Relaxed crystal structures

Cu2MnTiO6 (P-3m1), relaxed in r2SCAN+U:
{"group": "P-3m1", "cell": {"a": 3.06, "c": 15.298}, "sites": [["Cu", "2d", "1/3", "2/3", 0.1956], ["Mn", "1a", 0, 0, 0], ["Ti", "1b", 0, 0, 0.5], ["O", "2d", "1/3", "2/3", 0.0644], ["O", "2d", "1/3", "2/3", 0.5601], ["O", "2d", "1/3", "2/3", 0.7753]]}

Cu2MnTiO6 (Ibca), relaxed in r2SCAN+U:
{"group": "Ibca", "cell": {"a": 9.263, "b": 9.311, "c": 9.409}, "sites": [["Mn", "8b", 0.25, 0.25, 0.25], ["Ti", "8c", 0.9544, 0, 0.25], ["Cu", "8d", 0.25, 0.9691, 0], ["Cu", "8e", 0, 0.25, 0.9732], ["O", "16f", 0.3787, 0.1561, 0.3843], ["O", "16f", 0.4009, 0.3695, 0.1792], ["O", "16f", 0.1775, 0.3928, 0.3734]]}

Cu2MnTiO6 (P1), relaxed in r2SCAN+U:
{"group": "P1", "cell": {"a": 5.216, "b": 5.791, "c": 5.54, "alpha": 50.64, "beta": 55.58, "gamma": 55.45}, "sites": [["Cu", "1a", 0.35, 0.35, 0.35], ["Cu", "1a", 0.6692, 0.6314, 0.6323], ["Mn", "1a", 0.1653, 0.1476, 0.1435], ["Ti", "1a", 0.8454, 0.845, 0.8393], ["O", "1a", 0.5802, 0.8918, 0.2253], ["O", "1a", 0.2624, 0.528, 0.944], ["O", "1a", 0.9921, 0.1942, 0.5341], ["O", "1a", 0.4147, 0.0879, 0.77], ["O", "1a", 0.7687, 0.4356, 0.0396], ["O", "1a", 0.0251, 0.796, 0.4355]]}

Cu2MnTiO6 (P2/m), relaxed in r2SCAN+U:
{"group": "P2/m", "cell": {"a": 6.199, "b": 2.919, "c": 11.643, "beta": 104.38}, "sites": [["Cu", "2m", 0.0727, 0, 0.3907], ["Cu", "2n", 0.429, 0.5, 0.6116], ["Mn", "2m", 0.3073, 0, 0.1352], ["Ti", "2n", 0.1909, 0.5, 0.8519], ["O", "2m", 0.0172, 0, 0.1599], ["O", "2m", 0.3953, 0, 0.869], ["O", "2n", 0.1456, 0.5, 0.6711], ["O", "2n", 0.2394, 0.5, 0.0267], ["O", "2n", 0.2833, 0.5, 0.4497], ["O", "2n", 0.3716, 0.5, 0.2406]]}

Cu2MnTiO6 (P2/m), relaxed in r2SCAN+U:
{"group": "P2/m", "cell": {"a": 6.243, "b": 2.917, "c": 22.433, "beta": 90.19}, "sites": [["Mn", "2m", 0.7477, 0, 0.0728], ["Ti", "2n", 0.247, 0.5, 0.0699], ["O", "2m", 0.4477, 0, 0.0738], ["O", "2m", 0.0469, 0, 0.0679], ["O", "2n", 0.7562, 0.5, 0.1279], ["O", "2n", 0.7405, 0.5, 0.0185], ["Mn", "2m", 0.2421, 0, 0.2115], ["Ti", "2n", 0.7365, 0.5, 0.2162], ["O", "2m", 0.939, 0, 0.2224], ["O", "2m", 0.5405, 0, 0.2096], ["O", "2n", 0.2263, 0.5, 0.1574], ["O", "2n", 0.2565, 0.5, 0.2641], ["Cu", "2n", 0.3856, 0.5, 0.3387], ["Cu", "2m", 0.8858, 0, 0.3381], ["O", "2n", 0.6947, 0.5, 0.3086], ["O", "2n", 0.0745, 0.5, 0.3653], ["Cu", "2n", 0.1271, 0.5, 0.4476], ["Cu", "2m", 0.63, 0, 0.445], ["O", "2n", 0.4374, 0.5, 0.4229], ["O", "2n", 0.8208, 0.5, 0.4688]]}

Cu2MnTiO6 (P2/m), relaxed in r2SCAN+U:
{"group": "P2/m", "cell": {"a": 6.304, "b": 2.918, "c": 33.461, "beta": 96.08}, "sites": [["Ti", "2m", 0.2741, 0, 0.0465], ["Mn", "2n", 0.7751, 0.5, 0.0488], ["O", "2m", 0.9658, 0, 0.0494], ["O", "2m", 0.5846, 0, 0.0474], ["O", "2n", 0.2999, 0.5, 0.0845], ["O", "2n", 0.2497, 0.5, 0.0083], ["Ti", "2m", 0.8225, 0, 0.1445], ["Mn", "2n", 0.3194, 0.5, 0.1412], ["O", "2m", 0.5122, 0, 0.1438], ["O", "2m", 0.1291, 0, 0.1398], ["O", "2n", 0.8551, 0.5, 0.1834], ["O", "2n", 0.7972, 0.5, 0.1062], ["Ti", "2m", 0.3649, 0, 0.2355], ["Mn", "2n", 0.8629, 0.5, 0.2416], ["O", "2m", 0.0597, 0, 0.2466], ["O", "2m", 0.6755, 0, 0.2368], ["O", "2n", 0.331, 0.5, 0.1974], ["O", "2n", 0.4075, 0.5, 0.2719], ["Cu", "2n", 0.5568, 0.5, 0.3223], ["Cu", "2m", 0.0594, 0, 0.3201], ["O", "2n", 0.8566, 0.5, 0.301], ["O", "2n", 0.2561, 0.5, 0.3391], ["Cu", "2n", 0.3358, 0.5, 0.3946], ["Cu", "2m", 0.8401, 0, 0.3926], ["O", "2n", 0.6385, 0.5, 0.3785], ["O", "2n", 0.0396, 0.5, 0.4079], ["Cu", "2n", 0.115, 0.5, 0.4647], ["Cu", "2m", 0.6151, 0, 0.4649], ["O", "2n", 0.4126, 0.5, 0.4514], ["O", "2n", 0.8173, 0.5, 0.4782]]}

Cu2MnTiO6 (P1), relaxed in r2SCAN+U:
{"group": "P1", "cell": {"a": 5.307, "b": 5.449, "c": 5.529, "alpha": 52.96, "beta": 56.24, "gamma": 56.1}, "sites": [["Cu", "1a", 0.36, 0.36, 0.36], ["Cu", "1a", 0.8486, 0.8503, 0.8555], ["Mn", "1a", 0.1606, 0.1469, 0.1552], ["Ti", "1a", 0.6552, 0.6421, 0.6458], ["O", "1a", 0.5532, 0.9096, 0.272], ["O", "1a", 0.2661, 0.5444, 0.9548], ["O", "1a", 0.9401, 0.2615, 0.5881], ["O", "1a", 0.4549, 0.0459, 0.7572], ["O", "1a", 0.771, 0.4327, 0.0621], ["O", "1a", 0.0429, 0.7726, 0.4552]]}

Cu2MnTiO6 (P1), relaxed in r2SCAN+U:
{"group": "P1", "cell": {"a": 5.297, "b": 5.532, "c": 5.313, "alpha": 55.25, "beta": 55.56, "gamma": 55.41}, "sites": [["Mn", "1a", 0, 0, 0], ["Ti", "1a", 0.4987, 0.5106, 0.5108], ["Cu", "1a", 0.3028, 0.2962, 0.3055], ["Cu", "1a", 0.7962, 0.7931, 0.7964], ["O", "1a", 0.1228, 0.3518, 0.7191], ["O", "1a", 0.7335, 0.1091, 0.3714], ["O", "1a", 0.3796, 0.7466, 0.1005], ["O", "1a", 0.878, 0.6184, 0.2268], ["O", "1a", 0.2055, 0.8656, 0.6292], ["O", "1a", 0.6038, 0.2406, 0.8924]]}

Cu2MnTiO6 (P2/m), relaxed in r2SCAN+U:
{"group": "P2/m", "cell": {"a": 6.226, "b": 2.922, "c": 5.962, "beta": 109.45}, "sites": [["Ti", "1a", 0, 0, 0], ["Mn", "1e", 0.5, 0.5, 0], ["Cu", "1f", 0, 0.5, 0.5], ["Cu", "1g", 0.5, 0, 0.5], ["O", "2m", 0.6846, 0, 0.9816], ["O", "2n", 0.0588, 0.5, 0.2226], ["O", "2n", 0.628, 0.5, 0.3484]]}

Cu2MnTiO6 (P-1), relaxed in r2SCAN+U:
{"group": "P-1", "cell": {"a": 5.149, "b": 5.019, "c": 10.436, "alpha": 114.7, "beta": 112.3, "gamma": 57.12}, "sites": [["Mn", "2i", 0.1562, 0.1547, 0.9873], ["Ti", "2i", 0.1481, 0.145, 0.4715], ["Cu", "2i", 0.3602, 0.3572, 0.2754], ["Cu", "2i", 0.3556, 0.3614, 0.7829], ["O", "2i", 0.9162, 0.219, 0.1081], ["O", "2i", 0.5475, 0.9488, 0.1188], ["O", "2i", 0.2015, 0.5466, 0.1105], ["O", "2i", 0.8954, 0.2366, 0.6068], ["O", "2i", 0.5456, 0.9549, 0.6266], ["O", "2i", 0.2012, 0.5528, 0.6212]]}

Cu2MnTiO6 (P1), relaxed in r2SCAN+U:
{"group": "P1", "cell": {"a": 7.79, "b": 2.909, "c": 5.932, "alpha": 99.99, "beta": 65.2, "gamma": 85.45}, "sites": [["Cu", "1a", 0, 0, 0], ["Cu", "1a", -0.0025, 0.0137, 0.5006], ["Mn", "1a", 0.3265, 0.3016, 0.0175], ["Ti", "1a", 0.6561, 0.7206, 0.0128], ["O", "1a", 0.058, 0.4084, 0.2532], ["O", "1a", 0.9338, 0.6191, 0.7448], ["O", "1a", 0.3779, 0.8552, 0.1989], ["O", "1a", 0.5957, 0.1766, 0.8258], ["O", "1a", 0.7281, 0.262, 0.1645], ["O", "1a", 0.2702, 0.759, 0.8521]]}

Cu2MnTiO6 (P21/m), relaxed in r2SCAN+U:
{"group": "P2_1/m", "cell": {"a": 5.932, "b": 5.711, "c": 12.587, "beta": 101.72}, "sites": [["Cu", "2e", 0.0672, 0.25, 0.3962], ["Cu", "2e", 0.921, 0.25, 0.6029], ["Cu", "4f", 0.4246, 0.0058, 0.601], ["Mn", "4f", 0.1814, 0.0061, 0.8506], ["Ti", "2e", 0.2825, 0.25, 0.1919], ["Ti", "2e", 0.6483, 0.25, 0.8972], ["O", "2e", 0.1033, 0.25, 0.7496], ["O", "2e", 0.2035, 0.25, 0.5465], ["O", "2e", 0.3119, 0.25, 0.9413], ["O", "2e", 0.3559, 0.25, 0.345], ["O", "2e", 0.6383, 0.25, 0.647], ["O", "2e", 0.7432, 0.25, 0.0469], ["O", "2e", 0.7858, 0.25, 0.448], ["O", "2e", 0.9461, 0.25, 0.2422], ["O", "4f", 0.1184, 0.5137, 0.1199], ["O", "4f", 0.4783, 0.5144, 0.8201]]}
